Relaxed structures from a DFT study of these cases:
- the reaction Hf(NMe2)4 → C8H23HfN4* + H* (by C-H scission; Hf(NMe2)4 = tetrakis(dimethylamido)hafnium) at a full inhibitor layer of 3-hexyne (bound by hexyne → C6H9* + ½ H2; 3.2 per nm²), less one molecule per cell, on bare Ru(0001)
- tetrakis(dimethylamido)hafnium adsorbed on a full inhibitor layer of 3-hexyne (bound by hexyne → C6H9* + ½ H2; 3.2 per nm²), less one molecule per cell, on bare Ru(0001)
- the reaction Hf(NMe2)4 → Hf(NMe2)3* + NMe2* (Hf(NMe2)4 = tetrakis(dimethylamido)hafnium) at a full inhibitor layer of 3-hexyne (bound by hexyne → C6H9* + ½ H2; 3.2 per nm²) on bare Ru(0001)
- the reaction Hf(NMe2)4 → Hf(NMe2)3* + NMe2* (Hf(NMe2)4 = tetrakis(dimethylamido)hafnium) at a full inhibitor layer of 3-hexyne (bound by hexyne → C6H9* + ½ H2; 3.2 per nm²), less one molecule per cell, on bare Ru(0001)
- the reaction Hf(NMe2)4 → C8H23HfN4* + H* (by C-H scission; Hf(NMe2)4 = tetrakis(dimethylamido)hafnium) at a full inhibitor layer of 3-hexyne (bound by hexyne → C6H9* + ½ H2; 3.2 per nm²) on bare Ru(0001)
- tetrakis(dimethylamido)hafnium adsorbed on a full inhibitor layer of 3-hexyne (bound by hexyne → C6H9* + ½ H2; 3.2 per nm²) on bare Ru(0001)

They can include metastable forms and reference structures, such as a clean host or a free molecule. Learned potentials proposed many of the starting structures, and made any amorphous part.

A slab (C32H60HfN4Ru100), relaxed in r2SCAN+rVV10 with the first 50 atoms held:
197
Lattice="13.485 0 0 -6.7425 11.6784 0 0 0 30" pbc="T T F"
Ru 0 1.557 6
Ru 2.697 1.557 6
Ru 5.394 1.557 6
Ru 8.091 1.557 6
Ru 10.788 1.557 6
Ru -1.349 3.893 6
Ru 1.348 3.893 6
Ru 4.045 3.893 6
Ru 6.742 3.893 6
Ru 9.439 3.893 6
Ru -2.697 6.229 6
Ru 0 6.229 6
Ru 2.697 6.229 6
Ru 5.394 6.229 6
Ru 8.091 6.229 6
Ru -4.046 8.564 6
Ru -1.349 8.564 6
Ru 1.348 8.564 6
Ru 4.045 8.564 6
Ru 6.742 8.564 6
Ru -5.394 10.9 6
Ru -2.697 10.9 6
Ru 0 10.9 6
Ru 2.697 10.9 6
Ru 5.394 10.9 6
Ru 1.348 0.779 8.126
Ru 4.045 0.779 8.126
Ru 6.742 0.779 8.126
Ru 9.439 0.779 8.126
Ru 12.136 0.779 8.126
Ru 0 3.114 8.126
Ru 2.697 3.114 8.126
Ru 5.394 3.114 8.126
Ru 8.091 3.114 8.126
Ru 10.788 3.114 8.126
Ru -1.349 5.45 8.126
Ru 1.348 5.45 8.126
Ru 4.045 5.45 8.126
Ru 6.742 5.45 8.126
Ru 9.439 5.45 8.126
Ru -2.697 7.786 8.126
Ru 0 7.786 8.126
Ru 2.697 7.786 8.126
Ru 5.394 7.786 8.126
Ru 8.091 7.786 8.126
Ru -4.046 10.121 8.126
Ru -1.349 10.121 8.126
Ru 1.348 10.121 8.126
Ru 4.045 10.121 8.126
Ru 6.742 10.121 8.126
Ru 10.787 1.554 10.231
Ru -1.356 3.891 10.241
Ru 1.344 3.896 10.234
Ru 4.045 3.88 10.222
Ru 6.75 3.899 10.239
Ru 9.438 3.906 10.231
Ru 2.71 6.207 10.24
Ru -4.047 8.561 10.215
Ru -1.335 8.575 10.248
Ru 1.353 8.566 10.232
Ru 4.035 8.559 10.238
Ru 6.734 8.568 10.245
Ru -2.704 10.894 10.239
Ru -0.001 10.916 10.248
Ru 5.39 10.894 10.242
Ru -0.012 1.549 10.252
Ru 2.69 1.56 10.255
Ru 5.393 1.56 10.263
Ru 8.099 1.563 10.255
Ru -2.692 6.237 10.259
Ru -0.002 6.241 10.252
Ru 5.383 6.221 10.254
Ru 8.101 6.239 10.262
Ru -5.382 10.891 10.256
Ru 2.695 10.916 10.257
Ru 1.354 0.75 12.295
Ru 6.808 0.775 12.303
Ru 8.063 3.144 12.29
Ru 10.737 3.198 12.345
Ru 1.323 5.449 12.272
Ru 6.757 5.45 12.291
Ru -1.313 5.469 12.296
Ru 2.673 7.718 12.341
Ru 5.424 7.766 12.293
Ru 6.718 10.141 12.286
Ru -1.339 10.178 12.285
Ru 12.142 0.729 12.384
Ru 4.055 0.833 12.362
Ru 9.434 0.823 12.374
Ru 0.014 3.137 12.382
Ru 2.622 3.07 12.36
Ru 5.495 3.068 12.366
Ru 4.052 5.454 12.378
Ru 9.448 5.507 12.374
Ru -2.608 7.758 12.364
Ru -0.009 7.79 12.351
Ru 8.008 7.762 12.355
Ru -4.039 10.146 12.369
Ru 4.073 10.086 12.395
Ru 1.301 10.173 12.374
C 12.136 2.262 13.81
C 4.076 3.776 13.758
C -4.055 8.478 13.756
C 2.638 9.251 13.796
C 10.832 1.715 13.876
C 4.048 2.355 13.89
C -4.044 7.056 13.904
C 1.37 8.62 13.876
C -0.349 2.976 14.538
C 4.067 5 14.513
C -4.052 9.713 14.499
C 3.756 9.725 14.543
H 4.846 7.856 14.725
H -1.405 4.849 14.778
H 1.943 5.111 14.81
H -1.279 8.912 14.826
H 7.304 9.917 14.763
H 0.443 2.369 14.978
H 5.022 5.271 14.965
H -3.101 9.97 14.967
H 3.609 10.675 15.042
H 9.362 0.762 15.142
H 3.761 0.681 15.206
C 10.199 1.464 15.238
H 7.457 5.543 15.176
C 0.755 8.336 15.24
H 6.197 1.266 15.269
C 4.084 1.725 15.271
C 2.866 5.367 15.344
H 9.927 5.519 15.333
C 9.4 6.477 15.307
H 0.488 7.276 15.293
C 4.616 8.757 15.314
C -5.252 10.146 15.301
C -0.745 4.182 15.351
H -0.272 10.244 15.423
C -0.482 9.176 15.53
H -5.236 11.226 15.481
H 9.742 2.409 15.556
H 2.845 6.437 15.556
H 5.557 9.217 15.615
H 0.124 4.76 15.665
C 7.97 6.281 15.804
H 7.403 7.213 15.751
H 11.825 0.171 15.878
C 5.473 1.795 15.897
H 3.355 2.245 15.907
H 5.812 2.83 15.989
H -3.545 7.164 15.974
H 1.512 8.519 16.014
H 4.106 8.419 16.227
C 11.204 0.975 16.282
H -1.295 3.894 16.259
H 2.859 4.829 16.303
H -5.298 9.64 16.276
H -0.842 8.986 16.546
H 11.876 1.776 16.587
H 7.964 5.921 16.836
H 5.471 1.336 16.889
H 1.939 10.662 16.921
H -1.302 6.413 17.036
H 10.691 0.603 17.17
H -3.164 11.355 17.282
H -3.031 9.606 17.506
H 0.514 11.532 17.515
H 0.285 6.807 17.717
C 1.408 10.992 17.829
C -0.739 6.528 17.976
C -3.159 10.554 18.037
H 2.737 8.666 18.224
H 8.814 0.024 18.348
H -3.35 7.034 18.386
H -0.71 5.539 18.458
H -4.158 10.547 18.503
N 1.057 9.878 18.678
N -1.333 7.524 18.834
N -2.109 10.745 19.014
H 4.488 1.177 19.076
C 2.221 9.117 19.086
C -2.677 7.168 19.246
Hf -0.72 9.337 19.506
H 2.957 9.741 19.617
C 4.462 0.304 19.745
H -2.696 6.236 19.831
H 1.937 8.301 19.761
H -3.115 7.956 19.875
H 3.501 0.334 20.281
H 5.256 0.432 20.487
N -0.449 9.281 21.529
H 0.686 11.05 21.466
H -1.461 7.491 21.945
C 0.297 10.329 22.193
C -0.919 8.284 22.465
H 1.159 9.928 22.747
H -0.323 10.885 22.914
H -0.086 7.815 23.01
H -1.595 8.716 23.218

A slab (C24H36Ru100), relaxed in r2SCAN+rVV10 with the first 50 atoms held:
160
Lattice="13.485 0 0 -6.7425 11.6784 0 0 0 25" pbc="T T F"
Ru 0 1.557 6
Ru 2.697 1.557 6
Ru 5.394 1.557 6
Ru 8.091 1.557 6
Ru 10.788 1.557 6
Ru -1.349 3.893 6
Ru 1.348 3.893 6
Ru 4.045 3.893 6
Ru 6.742 3.893 6
Ru 9.439 3.893 6
Ru -2.697 6.229 6
Ru 0 6.229 6
Ru 2.697 6.229 6
Ru 5.394 6.229 6
Ru 8.091 6.229 6
Ru -4.046 8.564 6
Ru -1.349 8.564 6
Ru 1.348 8.564 6
Ru 4.045 8.564 6
Ru 6.742 8.564 6
Ru -5.394 10.9 6
Ru -2.697 10.9 6
Ru 0 10.9 6
Ru 2.697 10.9 6
Ru 5.394 10.9 6
Ru 1.348 0.779 8.126
Ru 4.045 0.779 8.126
Ru 6.742 0.779 8.126
Ru 9.439 0.779 8.126
Ru 12.136 0.779 8.126
Ru 0 3.114 8.126
Ru 2.697 3.114 8.126
Ru 5.394 3.114 8.126
Ru 8.091 3.114 8.126
Ru 10.788 3.114 8.126
Ru -1.349 5.45 8.126
Ru 1.348 5.45 8.126
Ru 4.045 5.45 8.126
Ru 6.742 5.45 8.126
Ru 9.439 5.45 8.126
Ru -2.697 7.786 8.126
Ru 0 7.786 8.126
Ru 2.697 7.786 8.126
Ru 5.394 7.786 8.126
Ru 8.091 7.786 8.126
Ru -4.046 10.121 8.126
Ru -1.349 10.121 8.126
Ru 1.348 10.121 8.126
Ru 4.045 10.121 8.126
Ru 6.742 10.121 8.126
Ru 10.788 1.555 10.23
Ru -1.355 3.89 10.239
Ru 1.343 3.896 10.236
Ru 4.044 3.88 10.222
Ru 6.75 3.9 10.238
Ru 9.437 3.905 10.228
Ru 2.709 6.207 10.239
Ru -4.046 8.561 10.217
Ru 1.353 8.563 10.232
Ru 4.033 8.558 10.24
Ru 6.734 8.569 10.245
Ru -2.706 10.893 10.237
Ru -0.002 10.915 10.246
Ru 5.39 10.895 10.243
Ru -0.013 1.548 10.254
Ru 2.689 1.559 10.256
Ru 5.392 1.559 10.262
Ru 8.098 1.563 10.252
Ru -2.692 6.236 10.257
Ru 0 6.243 10.255
Ru 5.382 6.222 10.253
Ru 8.101 6.24 10.262
Ru -1.335 8.575 10.251
Ru -5.383 10.89 10.256
Ru 2.697 10.915 10.254
Ru 1.355 0.745 12.297
Ru 6.808 0.774 12.3
Ru 8.063 3.146 12.287
Ru 10.737 3.198 12.339
Ru -1.313 5.464 12.294
Ru 1.325 5.45 12.274
Ru 6.757 5.452 12.29
Ru 2.677 7.715 12.348
Ru 5.424 7.767 12.293
Ru 6.72 10.14 12.288
Ru -1.34 10.181 12.283
Ru 12.142 0.73 12.391
Ru 4.056 0.832 12.365
Ru 9.432 0.821 12.368
Ru 0.012 3.137 12.384
Ru 2.619 3.069 12.362
Ru 5.499 3.067 12.363
Ru 4.052 5.453 12.377
Ru 9.447 5.505 12.371
Ru -2.602 7.755 12.366
Ru -0.016 7.792 12.364
Ru 8.01 7.765 12.357
Ru -4.033 10.143 12.376
Ru 4.072 10.089 12.399
Ru 1.305 10.18 12.359
C 12.134 2.26 13.821
C 4.083 3.768 13.752
C -4.035 8.462 13.758
C 2.646 9.238 13.801
C 10.824 1.73 13.872
C 4.053 2.346 13.89
C -4.053 7.04 13.902
C 1.36 8.649 13.854
C -0.36 2.995 14.542
C 4.09 4.989 14.509
C -3.982 9.692 14.506
C 3.753 9.734 14.548
H 4.862 7.878 14.739
H -1.465 4.84 14.757
H 1.971 5.125 14.836
H 7.391 9.92 14.85
H -3.007 9.908 14.947
H 0.44 2.404 14.99
H 5.052 5.253 14.95
H 3.587 10.681 15.048
H 9.314 0.782 15.089
H 7.423 5.529 15.12
H -0.159 7.702 15.063
H -0.585 10.182 15.104
H 3.792 0.687 15.235
C 10.142 1.492 15.212
C 0.665 8.414 15.188
H 6.222 1.269 15.257
C 4.11 1.732 15.278
C -0.767 4.215 15.331
H 9.886 5.482 15.315
C 9.37 6.445 15.298
C 4.634 8.785 15.32
C -5.146 10.146 15.35
C 2.905 5.36 15.358
H 9.662 2.438 15.494
H -5.114 11.227 15.517
H 0.094 4.83 15.594
H 2.906 6.427 15.581
H 5.577 9.258 15.596
H 7.371 7.189 15.723
C 7.93 6.252 15.769
C 0.135 9.714 15.784
C 5.51 1.82 15.88
H 3.39 2.261 15.916
H 5.851 2.857 15.93
H 1.38 7.95 15.876
H 0.944 10.432 15.939
H 11.727 0.206 15.959
H -3.581 7.115 15.984
H 4.143 8.457 16.247
C 11.097 1.026 16.31
H -1.278 3.94 16.265
H 2.904 4.813 16.312
H -5.152 9.651 16.331
H 11.761 1.832 16.62
H -0.357 9.527 16.742
H 7.904 5.875 16.795
H 5.525 1.395 16.887
H 10.541 0.686 17.186

A slab (C32H60HfN4Ru100), relaxed in r2SCAN+rVV10 with the first 50 atoms held:
197
Lattice="13.485 0 0 -6.7425 11.6784 0 0 0 30" pbc="T T F"
Ru 0 1.557 6
Ru 2.697 1.557 6
Ru 5.394 1.557 6
Ru 8.091 1.557 6
Ru 10.788 1.557 6
Ru -1.349 3.893 6
Ru 1.348 3.893 6
Ru 4.045 3.893 6
Ru 6.742 3.893 6
Ru 9.439 3.893 6
Ru -2.697 6.229 6
Ru 0 6.229 6
Ru 2.697 6.229 6
Ru 5.394 6.229 6
Ru 8.091 6.229 6
Ru -4.046 8.564 6
Ru -1.349 8.564 6
Ru 1.348 8.564 6
Ru 4.045 8.564 6
Ru 6.742 8.564 6
Ru -5.394 10.9 6
Ru -2.697 10.9 6
Ru 0 10.9 6
Ru 2.697 10.9 6
Ru 5.394 10.9 6
Ru 1.348 0.779 8.126
Ru 4.045 0.779 8.126
Ru 6.742 0.779 8.126
Ru 9.439 0.779 8.126
Ru 12.136 0.779 8.126
Ru 0 3.114 8.126
Ru 2.697 3.114 8.126
Ru 5.394 3.114 8.126
Ru 8.091 3.114 8.126
Ru 10.788 3.114 8.126
Ru -1.349 5.45 8.126
Ru 1.348 5.45 8.126
Ru 4.045 5.45 8.126
Ru 6.742 5.45 8.126
Ru 9.439 5.45 8.126
Ru -2.697 7.786 8.126
Ru 0 7.786 8.126
Ru 2.697 7.786 8.126
Ru 5.394 7.786 8.126
Ru 8.091 7.786 8.126
Ru -4.046 10.121 8.126
Ru -1.349 10.121 8.126
Ru 1.348 10.121 8.126
Ru 4.045 10.121 8.126
Ru 6.742 10.121 8.126
Ru -0.006 1.545 10.246
Ru 5.393 1.545 10.246
Ru 2.681 1.556 10.245
Ru -1.364 3.89 10.242
Ru 1.351 3.899 10.228
Ru 4.047 3.882 10.216
Ru 6.756 3.898 10.238
Ru 9.436 3.9 10.236
Ru -0.006 6.233 10.246
Ru 2.709 6.209 10.236
Ru 5.384 6.227 10.249
Ru -4.047 8.564 10.217
Ru -1.338 8.565 10.235
Ru 1.352 8.559 10.232
Ru 4.042 8.562 10.235
Ru 6.733 8.57 10.241
Ru -2.701 10.893 10.238
Ru -0.01 10.918 10.244
Ru 10.784 1.547 10.254
Ru 8.093 1.553 10.273
Ru -2.694 6.23 10.254
Ru 8.104 6.24 10.258
Ru -5.384 10.894 10.253
Ru 2.698 10.929 10.258
Ru 5.385 10.898 10.254
Ru 1.358 0.743 12.297
Ru 2.633 3.081 12.346
Ru 5.453 3.096 12.32
Ru 0.029 3.161 12.349
Ru 8.075 3.188 12.306
Ru 10.754 3.17 12.345
Ru -1.319 5.471 12.295
Ru 1.327 5.453 12.263
Ru 6.754 5.468 12.279
Ru 2.682 7.716 12.33
Ru 0.001 7.791 12.346
Ru 5.431 7.778 12.288
Ru 8.018 7.758 12.343
Ru -1.352 10.143 12.286
Ru 1.311 10.078 12.318
Ru 6.723 10.137 12.288
Ru 12.17 0.723 12.383
Ru 6.822 0.776 12.418
Ru 4.036 0.851 12.396
Ru 4.059 5.464 12.367
Ru 9.444 5.511 12.369
Ru -2.594 7.754 12.355
Ru -4.058 10.141 12.379
Ru 4.076 10.08 12.399
Ru 9.451 0.847 12.502
H -1.399 11.656 13.349
C 4.07 3.833 13.734
C -4.008 8.44 13.747
C -1.311 2.382 13.763
C 2.62 9.243 13.803
C 4.082 2.41 13.907
C -4.053 7.021 13.897
C 1.396 8.536 13.897
C 10.979 1.654 13.969
H 8.751 0.49 14.162
C 7.588 0.591 14.404
C -0.323 3.128 14.482
C 4.159 5.04 14.506
C -4.033 9.662 14.5
C 3.734 9.75 14.539
H 8.548 3.035 14.56
H 6.777 3.301 14.578
H -1.452 4.969 14.719
H 4.875 7.917 14.764
H 0.634 11.253 14.758
H 0.468 2.546 14.944
H 5.148 5.253 14.914
H 7.346 9.665 14.892
H -3.068 9.958 14.907
H 2.072 5.178 14.962
H -1.273 8.336 15.028
H 3.583 10.718 15.006
C 7.618 2.884 15.159
H 7.318 5.735 15.15
C 4.159 1.936 15.344
C -0.742 4.339 15.276
H 9.774 5.444 15.329
C 9.347 6.452 15.302
H 0.779 7.048 15.287
C 0.869 8.136 15.27
C 4.6 8.813 15.341
H 4.614 0.944 15.366
C 3.031 5.472 15.4
C -5.213 9.995 15.374
H 2.123 1.246 15.462
N 7.416 1.492 15.467
C 10.671 1.48 15.46
H 0.115 4.958 15.547
H 3.026 6.553 15.528
H -5.299 11.069 15.545
H 9.771 0.897 15.633
H -0.496 9.815 15.585
H 7.433 7.39 15.732
C -0.477 8.724 15.669
H 5.519 9.305 15.66
C 7.901 6.407 15.787
H 5.429 11.623 15.776
H 10.448 2.478 15.862
H 4.822 2.618 15.898
C 2.792 1.91 16.013
H 2.347 2.905 16.015
H -3.534 7.081 15.97
H 1.625 8.399 16.02
H 7.732 3.494 16.059
H -1.243 4.045 16.21
H 4.084 8.465 16.248
C 11.819 0.861 16.255
H -0.813 1.534 16.338
H 3.11 5.015 16.397
H -5.144 9.504 16.356
H -2.644 11.113 16.471
H -0.7 8.465 16.708
H 1.79 10.447 16.701
H 7.845 6.05 16.819
H 2.866 1.561 17.045
H 11.48 0.622 17.266
H 3.383 10.526 17.438
Hf 7.009 0.958 17.461
H -2.419 9.726 17.539
C -2.477 10.825 17.505
C 2.308 10.573 17.662
N -1.289 11.445 18.038
H -3.369 11.115 18.081
H 8.725 3.195 18.158
N 8.675 0.142 18.291
H 7.593 4.549 18.322
H 2.057 9.698 18.285
N 6.733 2.628 18.552
C 7.841 3.549 18.703
H 5.199 4.028 18.936
H 4.762 2.328 19.185
C 5.567 3.056 19.296
C -1.112 11.047 19.43
H 10.421 0.364 19.458
H -0.975 9.96 19.529
C 9.326 0.338 19.562
H 8.132 3.661 19.757
H -0.238 11.531 19.879
H 9.009 1.278 20.016
H -1.987 11.328 20.034
H 2.35 11.204 20.27
H 5.788 3.167 20.367

A slab (C32H60HfN4Ru100), relaxed in r2SCAN+rVV10 with the first 50 atoms held:
197
Lattice="13.485 0 0 -6.7425 11.6784 0 0 0 30" pbc="T T F"
Ru 0 1.557 6
Ru 2.697 1.557 6
Ru 5.394 1.557 6
Ru 8.091 1.557 6
Ru 10.788 1.557 6
Ru -1.349 3.893 6
Ru 1.348 3.893 6
Ru 4.045 3.893 6
Ru 6.742 3.893 6
Ru 9.439 3.893 6
Ru -2.697 6.229 6
Ru 0 6.229 6
Ru 2.697 6.229 6
Ru 5.394 6.229 6
Ru 8.091 6.229 6
Ru -4.046 8.564 6
Ru -1.349 8.564 6
Ru 1.348 8.564 6
Ru 4.045 8.564 6
Ru 6.742 8.564 6
Ru -5.394 10.9 6
Ru -2.697 10.9 6
Ru 0 10.9 6
Ru 2.697 10.9 6
Ru 5.394 10.9 6
Ru 1.348 0.779 8.126
Ru 4.045 0.779 8.126
Ru 6.742 0.779 8.126
Ru 9.439 0.779 8.126
Ru 12.136 0.779 8.126
Ru 0 3.114 8.126
Ru 2.697 3.114 8.126
Ru 5.394 3.114 8.126
Ru 8.091 3.114 8.126
Ru 10.788 3.114 8.126
Ru -1.349 5.45 8.126
Ru 1.348 5.45 8.126
Ru 4.045 5.45 8.126
Ru 6.742 5.45 8.126
Ru 9.439 5.45 8.126
Ru -2.697 7.786 8.126
Ru 0 7.786 8.126
Ru 2.697 7.786 8.126
Ru 5.394 7.786 8.126
Ru 8.091 7.786 8.126
Ru -4.046 10.121 8.126
Ru -1.349 10.121 8.126
Ru 1.348 10.121 8.126
Ru 4.045 10.121 8.126
Ru 6.742 10.121 8.126
Ru -0.004 1.547 10.243
Ru 5.396 1.545 10.245
Ru 10.785 1.545 10.248
Ru 2.682 1.556 10.242
Ru -1.365 3.887 10.244
Ru 1.35 3.898 10.225
Ru 4.049 3.879 10.219
Ru 6.749 3.897 10.24
Ru 9.438 3.906 10.232
Ru -0.005 6.233 10.247
Ru 2.709 6.207 10.233
Ru 5.382 6.227 10.249
Ru -4.048 8.564 10.216
Ru -1.339 8.565 10.233
Ru 1.35 8.56 10.231
Ru 4.04 8.562 10.237
Ru 6.731 8.57 10.24
Ru -2.701 10.889 10.236
Ru -0.007 10.92 10.246
Ru 8.096 1.554 10.274
Ru -2.694 6.231 10.257
Ru 8.103 6.241 10.258
Ru -5.384 10.89 10.252
Ru 2.7 10.929 10.262
Ru 5.382 10.899 10.259
Ru 1.354 0.744 12.294
Ru 2.635 3.072 12.346
Ru 5.442 3.096 12.335
Ru 8.073 3.193 12.305
Ru 10.753 3.163 12.342
Ru -1.323 5.473 12.296
Ru 1.331 5.45 12.261
Ru 6.745 5.472 12.277
Ru 2.674 7.715 12.326
Ru -0.003 7.79 12.339
Ru 5.43 7.776 12.289
Ru 8.019 7.761 12.349
Ru -1.351 10.146 12.285
Ru 1.312 10.087 12.318
Ru 6.721 10.132 12.289
Ru 12.179 0.723 12.368
Ru 4.038 0.836 12.372
Ru 6.834 0.793 12.424
Ru 0.031 3.162 12.357
Ru 4.051 5.452 12.365
Ru 9.446 5.523 12.365
Ru -2.594 7.761 12.359
Ru -4.055 10.143 12.38
Ru 4.073 10.071 12.415
Ru 9.449 0.841 12.515
H -1.351 11.659 13.333
C -1.337 2.433 13.758
C 4.073 3.796 13.772
C -4.005 8.467 13.759
C 2.618 9.21 13.807
C 4.042 2.376 13.904
C -4.059 7.047 13.902
C 1.364 8.556 13.886
C 11.026 1.59 13.958
H 8.807 0.459 14.171
H 7.213 3.436 14.308
C 7.662 0.706 14.401
C -0.359 3.176 14.493
C 4.1 5.036 14.497
C -4.03 9.693 14.511
C 3.726 9.697 14.56
H 8.968 3.117 14.65
H -1.453 5.053 14.664
H 4.836 7.844 14.759
H 0.627 11.42 14.828
H 1.996 5.132 14.879
H 5.072 5.318 14.903
H -1.287 8.615 14.913
H 7.34 9.719 14.872
H -3.075 9.997 14.938
H 0.411 2.599 14.995
C 7.945 3.023 15.055
H 3.563 10.647 15.058
H 4.347 0.689 15.204
H 7.26 5.874 15.154
H 0.626 7.088 15.242
C 0.798 8.166 15.247
C 4.09 1.748 15.284
C -0.79 4.402 15.258
H 9.722 5.446 15.319
C 2.932 5.475 15.334
C 9.333 6.469 15.303
C 4.591 8.743 15.343
H 5.652 11.501 15.325
C 10.819 1.302 15.448
N 7.601 1.677 15.421
H 2.894 6.56 15.405
C -5.222 10.051 15.359
H 1.976 1.404 15.475
H -5.296 11.129 15.502
H 9.903 0.744 15.63
H 0.063 4.998 15.582
C -0.505 8.85 15.641
H 5.525 9.217 15.646
H -0.406 9.938 15.695
H 4.901 2.223 15.845
C 7.892 6.482 15.809
H 7.48 7.491 15.798
H 7.883 3.715 15.909
C 12.012 0.549 16.046
C 2.776 1.89 16.038
H 10.68 2.256 15.969
H -3.514 7.067 15.97
H 1.569 8.36 16.003
H 2.5 2.937 16.171
H -1.358 4.122 16.159
H -0.656 1.225 16.298
H 4.084 8.404 16.259
H 2.98 5.074 16.356
H -5.172 9.584 16.352
H -0.831 8.493 16.623
H 5.398 4.138 16.655
H 7.828 6.091 16.827
H 11.724 0.017 16.955
H 2.841 1.417 17.022
H 2.278 10.898 17.266
Hf 7.459 1.638 17.498
H 1.196 9.552 17.614
C 5.281 4.018 17.732
H 10.167 4.235 17.845
H 4.207 3.898 17.938
C 1.56 10.51 18.002
H 8.422 4.383 18.128
N 6.04 2.891 18.211
H 5.601 4.956 18.213
N 0.468 11.441 18.208
N 9.163 2.423 18.319
H 11.24 2.02 18.396
C 9.325 3.857 18.449
H -0.993 9.977 18.613
H 10.193 0.649 18.787
C 10.297 1.731 18.886
H 2.113 10.306 18.931
C -0.568 10.889 19.054
H -1.381 11.606 19.183
H 9.52 4.147 19.493
C 5.962 2.765 19.657
H 6.605 1.951 20.018
H 10.409 1.958 19.958
H 4.939 2.543 19.993
H -0.184 10.623 20.05
H 6.292 3.684 20.163
